Relaxed surfaces of OsCoGe2 (P21)

Miller indices refer to the conventional cell with roughly a = 4.7 Å, b = 4.7 Å, c = 4.7 Å, beta = 90.2°. A slab's termination, or an adsorbate's site, needn't be the most stable one. Unless it was free, the lattice is the bulk crystal's, which may come from another functional.

A (100) slab (8 Co, 16 Ge and 8 Os atoms), relaxed in r2SCAN:
32
Lattice="4.7731 0 0 0 9.6158 0 0 0 22.6265" pbc="T T F"
Ge 0.741 0.339 7.287
Ge 0.741 5.147 7.287
Co 1.685 2.868 7.492
Co 1.685 7.676 7.492
Ge 4.064 2.902 7.908
Ge 4.064 7.71 7.908
Os 3.084 0.594 8.245
Os 3.084 5.402 8.245
Os 0.637 4.171 9.675
Os 0.637 8.979 9.675
Ge 1.595 1.865 9.773
Ge 1.595 6.672 9.773
Ge 3.111 4.28 10.542
Ge 3.111 9.088 10.542
Co 4.13 1.781 10.672
Co 4.13 6.589 10.672
Co 1.744 2.817 11.954
Co 1.744 7.624 11.954
Ge 0.725 0.318 12.084
Ge 0.725 5.126 12.084
Ge 3.982 2.733 12.853
Ge 3.982 7.541 12.853
Os 3.024 0.427 12.951
Os 3.024 5.235 12.951
Os 0.698 4.004 14.381
Os 0.698 8.812 14.381
Ge 1.677 1.696 14.719
Ge 1.677 6.503 14.719
Co 4.072 1.73 15.135
Co 4.072 6.538 15.135
Ge 3.127 4.259 15.34
Ge 3.127 9.067 15.34

A (100) slab with N added as an adsorbate (16 Co, 32 Ge, 1 N and 16 Os atoms, net moment 1 μB), relaxed in r2SCAN with the first 32 atoms held:
65
Lattice="9.5462 0 0 0 9.6158 0 0 0 22.6265" pbc="T T F"
Ge 0.741 0.339 6.037
Ge 5.514 0.339 6.037
Ge 0.741 5.147 6.037
Ge 5.514 5.147 6.037
Co 1.685 2.868 6.242
Co 6.458 2.868 6.242
Co 1.685 7.676 6.242
Co 6.458 7.676 6.242
Ge 4.064 2.902 6.658
Ge 8.837 2.902 6.658
Ge 4.064 7.71 6.658
Ge 8.837 7.71 6.658
Os 3.084 0.594 6.995
Os 7.857 0.594 6.995
Os 3.084 5.402 6.995
Os 7.857 5.402 6.995
Os 0.637 4.171 8.425
Os 5.41 4.171 8.425
Os 0.637 8.979 8.425
Os 5.41 8.979 8.425
Ge 1.595 1.865 8.523
Ge 6.368 1.865 8.523
Ge 1.595 6.672 8.523
Ge 6.368 6.672 8.523
Ge 3.111 4.28 9.292
Ge 7.885 4.28 9.292
Ge 3.111 9.088 9.292
Ge 7.885 9.088 9.292
Co 4.13 1.781 9.422
Co 8.903 1.781 9.422
Co 4.13 6.589 9.422
Co 8.903 6.589 9.422
Co 1.738 2.817 10.714
Co 6.498 2.814 10.702
Co 1.747 7.622 10.708
Co 6.49 7.625 10.723
Ge 0.732 0.3 10.84
Ge 0.734 5.147 10.821
Ge 5.494 5.127 10.825
Ge 5.488 0.307 10.854
Ge 3.997 2.734 11.582
Ge 8.735 2.748 11.592
Ge 3.986 7.549 11.61
Ge 8.731 7.543 11.6
Os 3.042 0.409 11.744
Os 7.788 0.431 11.701
Os 3.035 5.243 11.692
Os 7.797 5.227 11.685
Os 5.467 4.007 13.135
Os 0.696 4.059 13.108
Os 0.643 8.818 13.148
Os 5.468 8.788 13.243
Ge 1.626 1.796 13.317
Ge 6.475 6.448 13.441
Ge 6.423 1.688 13.462
Ge 1.712 6.551 13.452
Co 4.028 1.798 13.873
Co 8.816 1.775 13.868
Co 4.111 6.507 13.899
Co 8.853 6.531 13.883
Ge 3.127 4.299 14.092
Ge 7.914 4.264 14.101
Ge 7.885 9.088 14.104
Ge 2.792 9.343 14.343
N 4.208 8.154 14.618

A (100) slab with N added as an adsorbate (16 Co, 32 Ge, 1 N and 16 Os atoms, net moment 0.4 μB), relaxed in r2SCAN with the first 32 atoms held:
65
Lattice="9.5462 0 0 0 9.6158 0 0 0 22.6265" pbc="T T F"
Ge 0.741 0.339 6.037
Ge 5.514 0.339 6.037
Ge 0.741 5.147 6.037
Ge 5.514 5.147 6.037
Co 1.685 2.868 6.242
Co 6.458 2.868 6.242
Co 1.685 7.676 6.242
Co 6.458 7.676 6.242
Ge 4.064 2.902 6.658
Ge 8.837 2.902 6.658
Ge 4.064 7.71 6.658
Ge 8.837 7.71 6.658
Os 3.084 0.594 6.995
Os 7.857 0.594 6.995
Os 3.084 5.402 6.995
Os 7.857 5.402 6.995
Os 0.637 4.171 8.425
Os 5.41 4.171 8.425
Os 0.637 8.979 8.425
Os 5.41 8.979 8.425
Ge 1.595 1.865 8.523
Ge 6.368 1.865 8.523
Ge 1.595 6.672 8.523
Ge 6.368 6.672 8.523
Ge 3.111 4.28 9.292
Ge 7.885 4.28 9.292
Ge 3.111 9.088 9.292
Ge 7.885 9.088 9.292
Co 4.13 1.781 9.422
Co 8.903 1.781 9.422
Co 4.13 6.589 9.422
Co 8.903 6.589 9.422
Co 1.741 2.825 10.701
Co 6.512 2.8 10.708
Co 1.71 7.625 10.726
Co 6.528 7.618 10.708
Ge 0.709 0.299 10.829
Ge 5.514 0.307 10.845
Ge 0.72 5.14 10.813
Ge 5.49 5.126 10.812
Ge 3.992 2.739 11.577
Ge 8.762 2.712 11.588
Ge 3.94 7.555 11.611
Os 3 0.427 11.69
Os 7.826 0.378 11.745
Os 7.794 5.217 11.677
Os 3.014 5.252 11.694
Ge 8.772 7.54 11.677
Os 5.466 4 13.114
Os 0.695 4.051 13.094
Os 5.416 8.814 13.151
Os 0.746 8.918 13.247
Ge 6.507 1.722 13.441
Ge 1.783 1.867 13.386
Ge 6.373 6.397 13.379
Ge 1.629 6.527 13.479
Co 4.13 1.766 13.864
Co 8.924 1.791 13.883
Co 8.786 6.467 13.907
Co 4.018 6.575 13.904
Ge 7.919 4.153 14.086
Ge 3.133 4.302 14.101
Ge 3.119 9.159 14.135
Ge 7.564 8.458 14.303
N 8.943 0.106 14.418

A (100) slab (16 Co, 32 Ge and 16 Os atoms), relaxed in r2SCAN with the first 32 atoms held:
64
Lattice="9.5462 0 0 0 9.6158 0 0 0 22.6265" pbc="T T F"
Ge 0.741 0.339 6.037
Ge 5.514 0.339 6.037
Ge 0.741 5.147 6.037
Ge 5.514 5.147 6.037
Co 1.685 2.868 6.242
Co 6.458 2.868 6.242
Co 1.685 7.676 6.242
Co 6.458 7.676 6.242
Ge 4.064 2.902 6.658
Ge 8.837 2.902 6.658
Ge 4.064 7.71 6.658
Ge 8.837 7.71 6.658
Os 3.084 0.594 6.995
Os 7.857 0.594 6.995
Os 3.084 5.402 6.995
Os 7.857 5.402 6.995
Os 0.637 4.171 8.425
Os 5.41 4.171 8.425
Os 0.637 8.979 8.425
Os 5.41 8.979 8.425
Ge 1.595 1.865 8.523
Ge 6.368 1.865 8.523
Ge 1.595 6.672 8.523
Ge 6.368 6.672 8.523
Ge 3.111 4.28 9.292
Ge 7.885 4.28 9.292
Ge 3.111 9.088 9.292
Ge 7.885 9.088 9.292
Co 4.13 1.781 9.422
Co 8.903 1.781 9.422
Co 4.13 6.589 9.422
Co 8.903 6.589 9.422
Co 1.745 2.815 10.705
Co 6.518 2.815 10.705
Co 1.744 7.622 10.704
Co 6.517 7.623 10.705
Ge 0.725 0.318 10.834
Ge 5.498 0.318 10.834
Ge 0.725 5.125 10.834
Ge 5.498 5.125 10.835
Ge 3.982 2.732 11.605
Ge 8.755 2.732 11.604
Ge 3.982 7.539 11.603
Ge 8.754 7.54 11.604
Os 3.025 0.426 11.702
Os 7.797 0.426 11.702
Os 3.024 5.233 11.702
Os 7.797 5.234 11.702
Os 0.698 4.001 13.131
Os 5.471 4.002 13.132
Os 0.698 8.81 13.131
Os 5.47 8.809 13.131
Ge 1.679 1.693 13.473
Ge 6.452 1.694 13.471
Ge 1.678 6.502 13.471
Ge 6.451 6.501 13.471
Co 4.073 1.729 13.889
Co 8.846 1.73 13.889
Co 4.073 6.539 13.887
Co 8.846 6.541 13.887
Ge 3.128 4.26 14.094
Ge 7.903 4.26 14.093
Ge 3.128 9.067 14.095
Ge 7.901 9.068 14.095

A (100) slab with O added as an adsorbate (16 Co, 32 Ge, 1 O and 16 Os atoms, net moment 0.1 μB), relaxed in r2SCAN with the first 32 atoms held:
65
Lattice="9.5462 0 0 0 9.6158 0 0 0 22.6265" pbc="T T F"
Ge 0.741 0.339 6.037
Ge 5.514 0.339 6.037
Ge 0.741 5.147 6.037
Ge 5.514 5.147 6.037
Co 1.685 2.868 6.242
Co 6.458 2.868 6.242
Co 1.685 7.676 6.242
Co 6.458 7.676 6.242
Ge 4.064 2.902 6.658
Ge 8.837 2.902 6.658
Ge 4.064 7.71 6.658
Ge 8.837 7.71 6.658
Os 3.084 0.594 6.995
Os 7.857 0.594 6.995
Os 3.084 5.402 6.995
Os 7.857 5.402 6.995
Os 0.637 4.171 8.425
Os 5.41 4.171 8.425
Os 0.637 8.979 8.425
Os 5.41 8.979 8.425
Ge 1.595 1.865 8.523
Ge 6.368 1.865 8.523
Ge 1.595 6.672 8.523
Ge 6.368 6.672 8.523
Ge 3.111 4.28 9.292
Ge 7.885 4.28 9.292
Ge 3.111 9.088 9.292
Ge 7.885 9.088 9.292
Co 4.13 1.781 9.422
Co 8.903 1.781 9.422
Co 4.13 6.589 9.422
Co 8.903 6.589 9.422
Co 1.757 2.819 10.697
Co 6.507 2.811 10.698
Co 1.746 7.63 10.697
Co 6.522 7.626 10.702
Ge 0.726 0.308 10.842
Ge 5.508 0.323 10.823
Ge 0.721 5.127 10.832
Ge 5.479 5.134 10.845
Ge 4 2.74 11.586
Ge 8.738 2.727 11.589
Ge 3.972 7.548 11.628
Ge 8.77 7.534 11.604
Os 3.022 0.439 11.703
Os 7.815 0.418 11.698
Os 7.783 5.23 11.697
Os 3.002 5.256 11.742
Os 0.671 3.974 13.106
Os 5.469 4.015 13.14
Os 5.493 8.856 13.106
Os 0.737 8.762 13.162
Ge 1.669 1.674 13.47
Ge 6.45 1.7 13.473
Ge 6.467 6.525 13.451
Ge 1.611 6.417 13.58
Co 8.842 1.719 13.883
Co 4.071 1.753 13.893
Co 8.805 6.534 13.884
Co 4.21 6.648 13.92
Ge 3.091 4.151 14.062
Ge 7.885 4.24 14.087
Ge 3.155 9.116 14.099
Ge 7.926 9.054 14.087
O 2.804 5.803 14.976

A (100) slab with O added as an adsorbate (16 Co, 32 Ge, 1 O and 16 Os atoms, net moment 0.1 μB), relaxed in r2SCAN with the first 32 atoms held:
65
Lattice="9.5462 0 0 0 9.6158 0 0 0 22.6265" pbc="T T F"
Ge 0.741 0.339 6.037
Ge 5.514 0.339 6.037
Ge 0.741 5.147 6.037
Ge 5.514 5.147 6.037
Co 1.685 2.868 6.242
Co 6.458 2.868 6.242
Co 1.685 7.676 6.242
Co 6.458 7.676 6.242
Ge 4.064 2.902 6.658
Ge 8.837 2.902 6.658
Ge 4.064 7.71 6.658
Ge 8.837 7.71 6.658
Os 3.084 0.594 6.995
Os 7.857 0.594 6.995
Os 3.084 5.402 6.995
Os 7.857 5.402 6.995
Os 0.637 4.171 8.425
Os 5.41 4.171 8.425
Os 0.637 8.979 8.425
Os 5.41 8.979 8.425
Ge 1.595 1.865 8.523
Ge 6.368 1.865 8.523
Ge 1.595 6.672 8.523
Ge 6.368 6.672 8.523
Ge 3.111 4.28 9.292
Ge 7.885 4.28 9.292
Ge 3.111 9.088 9.292
Ge 7.885 9.088 9.292
Co 4.13 1.781 9.422
Co 8.903 1.781 9.422
Co 4.13 6.589 9.422
Co 8.903 6.589 9.422
Co 1.746 2.815 10.716
Co 6.497 2.818 10.706
Co 1.739 7.629 10.704
Co 6.506 7.634 10.714
Ge 0.727 0.298 10.839
Ge 0.74 5.147 10.819
Ge 5.498 5.132 10.825
Ge 5.487 0.3 10.854
Ge 4.004 2.733 11.583
Ge 8.731 2.749 11.591
Ge 8.746 7.546 11.599
Ge 3.984 7.557 11.612
Os 3.037 0.407 11.743
Os 7.788 0.428 11.701
Os 3.043 5.243 11.701
Os 7.796 5.233 11.69
Os 5.467 4.004 13.143
Os 0.685 4.063 13.108
Os 0.667 8.817 13.168
Os 5.511 8.809 13.183
Ge 1.627 1.808 13.295
Ge 1.698 6.539 13.442
Ge 6.467 6.476 13.422
Ge 6.429 1.688 13.469
Co 4.031 1.785 13.891
Co 8.826 1.762 13.867
Co 4.085 6.465 13.886
Co 8.849 6.538 13.88
Ge 3.109 4.264 14.087
Ge 7.902 4.267 14.089
Ge 7.893 9.082 14.101
Ge 2.845 9.352 14.312
O 4.175 8.142 14.717
